Relaxed crystal structures

BaPdHg2 (Cmcm), relaxed in r2SCAN:
{"group": "Cmcm", "cell": {"a": 4.544, "b": 11.161, "c": 8.199}, "sites": [["Ba", "4c", 0, 0.065, 0.25], ["Pd", "4c", 0, 0.7836, 0.25], ["Hg", "8f", 0, 0.3512, 0.0543]]}

BaPd2As2 (I4/mmm), relaxed in r2SCAN:
{"group": "I4/mmm", "cell": {"a": 4.506, "c": 10.482}, "sites": [["Ba", "2a", 0, 0, 0], ["Pd", "4d", 0, 0.5, 0.25], ["As", "4e", 0, 0, 0.3696]]}

BaPd3Si2 (P6/mmm), relaxed in r2SCAN:
{"group": "P6/mmm", "cell": {"a": 6.068, "c": 3.538}, "sites": [["Ba", "1a", 0, 0, 0], ["Si", "2c", "1/3", "2/3", 0], ["Pd", "3g", 0.5, 0, 0.5]]}

BaPd3Si2 (Imma), relaxed in r2SCAN:
{"group": "Imma", "cell": {"a": 7.001, "b": 10.613, "c": 5.945}, "sites": [["Ba", "4e", 0, 0.25, 0.2161], ["Pd", "4d", 0.25, 0.25, 0.75], ["Pd", "8f", 0.2044, 0, 0], ["Si", "8h", 0, 0.0748, 0.6893]]}

BaPd2As4 (I4/mmm), relaxed in r2SCAN:
{"group": "I4/mmm", "cell": {"a": 7.354, "c": 6.134}, "sites": [["Ba", "2a", 0, 0, 0], ["Pd", "4d", 0, 0.5, 0.25], ["As", "8j", 0.2639, 0.5, 0]]}

BaPd3Ga2 (Imma), relaxed in r2SCAN:
{"group": "Imma", "cell": {"a": 7.717, "b": 10.105, "c": 5.909}, "sites": [["Ba", "4e", 0, 0.25, 0.7145], ["Pd", "4c", 0.25, 0.25, 0.25], ["Pd", "8f", 0.2787, 0, 0], ["Ga", "8h", 0, 0.0812, 0.2071]]}

Ba2Pd3Zn14 (R-3m), relaxed in r2SCAN:
{"group": "R-3m", "cell": {"a": 9.376, "c": 13.123}, "sites": [["Ba", "6c", 0, 0, 0.3579], ["Zn", "6c", 0, 0, 0.1008], ["Pd", "9d", 0.5, 0, 0.5], ["Zn", "18f", 0.2841, 0, 0], ["Zn", "18h", 0.5144, 0.4856, 0.1505]]}

Ba2Mg14Pd3 (R-3m), relaxed in r2SCAN:
{"group": "R-3m", "cell": {"a": 10.232, "c": 14.603}, "sites": [["Ba", "6c", 0, 0, 0.3581], ["Mg", "6c", 0, 0, 0.1039], ["Pd", "9d", 0.5, 0, 0.5], ["Mg", "18f", 0.2866, 0, 0], ["Mg", "18h", 0.5163, 0.4837, 0.1455]]}

Ba2Pd6Zn11 (R-3m), relaxed in r2SCAN:
{"group": "R-3m", "cell": {"a": 9.346, "c": 12.865}, "sites": [["Ba", "6c", 0, 0, 0.3635], ["Zn", "6c", 0, 0, 0.1002], ["Zn", "9d", 0.5, 0, 0.5], ["Zn", "18f", 0.2966, 0, 0], ["Pd", "18h", 0.5139, 0.4861, 0.1543]]}

Ba2Pd3Zn14 (R3m), relaxed in r2SCAN:
{"group": "R3m", "cell": {"a": 9.278, "c": 13.11}, "sites": [["Ba", "3a", 0, 0, 0.359], ["Ba", "3a", 0, 0, 0.6464], ["Zn", "3a", 0, 0, 0.1025], ["Zn", "3a", 0, 0, 0.9035], ["Zn", "9b", 0.5012, 0.4988, 0.4977], ["Zn", "18c", 0.2884, 0.0012, -0.0032], ["Pd", "9b", 0.5076, 0.4924, 0.1521], ["Zn", "9b", 0.4915, 0.5085, 0.8409]]}
